Relaxed structures: R-3m B6As(10-11) on Pm-3m BaSnO3(110)

2 cells of B6As(10-11) on 2 of BaSnO3(110), with [1-210] along [1-10]; the film is strained by −4.9% and −4.9% in the plane and +2.1% along its normal. The learned potential PET-MAD placed the film on the substrate, for up to three pairs of terminations. DFT then relaxed up to 6 Å on each side of the interface, with the rest of the substrate held and the rest of the film rigid, and the same atoms of each slab alone.

The interface (16 As, 96 B, 14 Ba, 42 O and 14 Sn atoms), relaxed in r2SCAN+rVV10:
182
Lattice="0 5.8312 0 -8.2465 0 0 0 0 53.76" pbc="T T F"
O -6.184 4.471 6.885
O -2.061 4.471 6.885
Ba -8.245 5.684 7.894
Ba -4.122 5.684 7.894
O -8.245 2.621 8.037
O -4.122 2.621 8.037
Sn -6.183 2.974 8.134
Sn -2.06 2.974 8.134
O -6.185 1.304 9.333
O -2.061 1.304 9.333
O -6.188 4.23 9.706
O -2.065 4.23 9.706
O -4.124 0.017 10.964
O -0.001 0.017 10.964
Ba -4.126 2.889 11.015
Ba -0.003 2.889 11.015
Sn -6.185 5.826 10.968
Sn -2.062 5.826 10.968
O -6.185 1.458 12.437
O -2.062 1.458 12.437
O -6.185 4.373 12.437
O -2.062 4.373 12.437
Ba -4.123 0 13.895
Ba 0 0 13.895
Sn -6.185 2.916 13.895
O -4.123 2.916 13.895
Sn -2.062 2.916 13.895
O 0 2.916 13.895
O -6.185 1.458 15.353
O -2.062 1.458 15.353
O -6.185 4.373 15.353
O -2.062 4.373 15.353
Sn -6.185 0 16.811
O -4.123 0 16.811
Sn -2.062 0 16.811
O 0 0 16.811
Ba -4.123 2.916 16.811
Ba 0 2.916 16.811
O -6.185 1.458 18.269
O -2.062 1.458 18.269
O -6.185 4.373 18.269
O -2.062 4.373 18.269
Ba -4.123 0 19.726
Ba 0 0 19.726
Sn -6.185 2.916 19.726
O -4.123 2.916 19.726
Sn -2.062 2.916 19.726
O 0 2.916 19.726
O -6.185 1.458 21.184
O -2.062 1.458 21.184
O -6.185 4.373 21.184
O -2.062 4.373 21.184
Sn -6.194 0.014 22.604
O -4.118 0.017 22.609
Ba -4.103 2.925 22.648
O -0.007 5.799 22.616
Ba -0.021 2.918 22.661
Sn -2.058 5.816 22.654
O -2.002 1.421 24.144
O -6.233 1.466 24.072
O -6.16 4.442 24.1
O -2.095 4.398 24.21
Ba -4.193 0.099 25.343
O -4.155 2.8 25.344
Ba -8.199 0.043 25.424
O -8.222 3.015 25.375
Sn -6.175 3.003 25.556
Sn -2.054 2.843 25.712
O -5.785 4.607 26.982
O -0.933 4.679 27.48
As -6.315 1.736 27.849
As -2.8 4.654 27.772
B -2.312 1.812 28.262
B -6.288 4.625 28.305
B -4.173 1.772 28.541
B -8.152 4.642 28.484
B -7.115 0.182 28.92
B -3.111 0.423 28.912
B -3.125 3.132 28.977
B -7.104 3.263 28.961
B -1.591 0.858 29.682
B -1.6 2.665 29.71
B -5.701 3.779 29.84
B -5.695 5.547 29.812
B -0.33 3.742 29.896
B -0.327 5.593 29.879
B -4.47 0.831 29.971
B -4.478 2.671 29.998
B -7.123 0.193 30.684
B -2.977 0.404 30.678
B -2.984 3.097 30.708
B -7.126 3.318 30.706
B -2.072 1.746 31.13
B -6.25 4.676 31.196
B -3.806 1.747 31.445
B -7.982 4.674 31.417
As -7.097 1.751 31.844
As -2.965 4.673 31.838
As -0.972 1.752 32.767
As -5.098 4.672 32.779
B -4.236 1.753 33.182
B -0.112 4.669 33.182
B -5.976 1.755 33.457
B -1.853 4.67 33.457
B -0.961 0.185 33.916
B -5.075 0.408 33.915
B -5.085 3.1 33.916
B -0.952 3.323 33.915
B -3.609 0.849 34.701
B -3.611 2.656 34.699
B -7.732 3.765 34.701
B -7.735 5.572 34.699
B -6.503 0.846 34.859
B -6.509 2.655 34.86
B -2.38 3.762 34.859
B -2.386 5.57 34.86
B -0.917 0.182 35.645
B -5.029 0.405 35.645
B -5.04 3.098 35.645
B -0.906 3.321 35.645
B -4.141 1.752 36.104
B -0.018 4.667 36.104
B -5.884 1.751 36.376
B -1.76 4.666 36.376
As -0.899 1.752 36.785
As -5.022 4.667 36.785
As -3.033 1.753 37.723
As -7.156 4.669 37.723
B -6.3 1.753 38.132
B -2.176 4.669 38.132
B -8.04 1.755 38.406
B -3.917 4.67 38.406
B -3.025 0.185 38.865
B -7.139 0.408 38.864
B -7.149 3.1 38.865
B -3.016 3.323 38.864
B -5.676 2.656 39.648
B -1.552 5.572 39.648
B -5.673 0.849 39.65
B -1.55 3.765 39.65
B -0.321 0.846 39.808
B -0.326 2.655 39.809
B -4.444 3.762 39.808
B -4.45 5.57 39.809
B -2.981 0.182 40.594
B -7.093 0.405 40.594
B -7.104 3.098 40.594
B -2.97 3.321 40.594
B -6.205 1.752 41.053
B -2.082 4.667 41.053
B -7.948 1.751 41.325
B -3.824 4.666 41.325
As -2.963 1.752 41.734
As -7.086 4.667 41.734
As -5.092 1.754 42.658
As -0.968 4.67 42.658
B -0.125 1.753 43.092
B -4.248 4.668 43.092
B -1.849 1.754 43.352
B -5.973 4.669 43.352
B -5.084 0.203 43.817
B -0.961 0.389 43.818
B -0.961 3.118 43.817
B -5.084 3.304 43.818
B -7.762 0.869 44.611
B -7.762 2.639 44.612
B -3.639 3.785 44.611
B -3.639 5.555 44.612
B -2.385 0.785 44.707
B -2.386 2.721 44.705
B -6.508 3.7 44.707
B -6.509 5.636 44.705
B -5.049 0.271 45.613
B -0.926 0.32 45.615
B -5.049 3.235 45.615
B -0.925 3.187 45.613
B -0.195 1.754 45.923
B -4.319 4.669 45.923
B -1.955 1.754 46.076
B -6.078 4.669 46.076
As -4.355 1.752 46.918
As -0.232 4.668 46.918

The strained slab of R-3m B6As(10-11) alone (16 As and 96 B atoms), relaxed in r2SCAN+rVV10:
112
Lattice="0 5.8312 0 -8.2465 0 0 0 0 33.6" pbc="T T F"
As -8.022 1.771 7.129
As -2.102 4.686 7.144
B -3.478 1.771 8.042
B -6.672 4.686 8.004
B -1.725 1.771 8.065
B -0.167 4.686 8.126
B -7.402 0.296 8.416
B -2.752 0.332 8.404
B -7.402 3.246 8.416
B -2.752 3.21 8.404
B -5.74 3.729 9.083
B -5.74 5.644 9.083
B -4.385 0.836 9.17
B -4.385 2.706 9.17
B -1.525 0.861 9.534
B -1.525 2.68 9.533
B -0.34 3.797 9.627
B -0.34 5.576 9.627
B -7.055 0.221 10.184
B -3.037 0.407 10.195
B -3.037 3.134 10.194
B -7.055 3.32 10.184
B -6.121 4.686 10.569
B -2.212 1.771 10.784
B -3.907 1.771 10.868
B -7.842 4.687 10.971
As -7.074 1.77 11.347
As -2.995 4.686 11.354
As -0.978 1.771 12.302
As -5.1 4.687 12.264
B -4.237 1.771 12.688
B -0.113 4.687 12.688
B -5.977 1.773 12.962
B -1.854 4.688 12.962
B -0.962 0.203 13.421
B -5.076 0.426 13.42
B -5.086 3.118 13.421
B -0.953 3.341 13.42
B -3.61 0.867 14.207
B -3.613 2.674 14.205
B -7.733 3.783 14.207
B -7.736 5.59 14.205
B -6.504 0.864 14.364
B -6.51 2.672 14.365
B -2.381 3.78 14.364
B -2.387 5.588 14.365
B -0.918 0.2 15.15
B -5.03 0.423 15.15
B -5.041 3.115 15.15
B -0.907 3.339 15.15
B -4.142 1.769 15.61
B -0.019 4.685 15.61
B -5.885 1.769 15.881
B -1.762 4.684 15.881
As -0.9 1.769 16.29
As -5.023 4.685 16.29
As -3.034 1.771 17.228
As -7.157 4.687 17.228
B -6.301 1.771 17.637
B -2.177 4.687 17.637
B -8.041 1.773 17.911
B -3.918 4.688 17.911
B -3.026 0.203 18.37
B -7.14 0.426 18.369
B -7.15 3.118 18.37
B -3.017 3.341 18.369
B -5.674 0.867 19.156
B -5.677 2.674 19.154
B -1.551 3.783 19.156
B -1.553 5.59 19.154
B -0.322 0.864 19.313
B -0.328 2.672 19.314
B -4.445 3.78 19.313
B -4.451 5.588 19.314
B -2.982 0.2 20.099
B -7.095 0.423 20.099
B -7.105 3.115 20.099
B -2.971 3.339 20.099
B -6.206 1.769 20.559
B -2.083 4.685 20.559
B -7.949 1.769 20.831
B -3.825 4.684 20.831
As -2.964 1.769 21.239
As -7.087 4.685 21.239
As -5.093 1.772 22.163
As -0.97 4.687 22.163
B -0.126 1.771 22.597
B -4.249 4.686 22.597
B -1.85 1.772 22.857
B -5.974 4.687 22.857
B -5.085 0.221 23.323
B -0.962 0.407 23.323
B -0.962 3.136 23.323
B -5.085 3.322 23.323
B -7.764 0.887 24.116
B -7.763 2.657 24.117
B -3.64 3.803 24.116
B -3.64 5.572 24.117
B -2.386 0.802 24.212
B -2.387 2.738 24.21
B -6.509 3.718 24.212
B -6.51 5.654 24.21
B -5.05 0.289 25.119
B -0.927 0.338 25.12
B -0.926 3.205 25.119
B -5.05 3.253 25.12
B -0.196 1.772 25.429
B -4.32 4.687 25.429
B -1.956 1.772 25.581
B -6.079 4.687 25.581
As -4.356 1.77 26.424
As -0.233 4.686 26.424
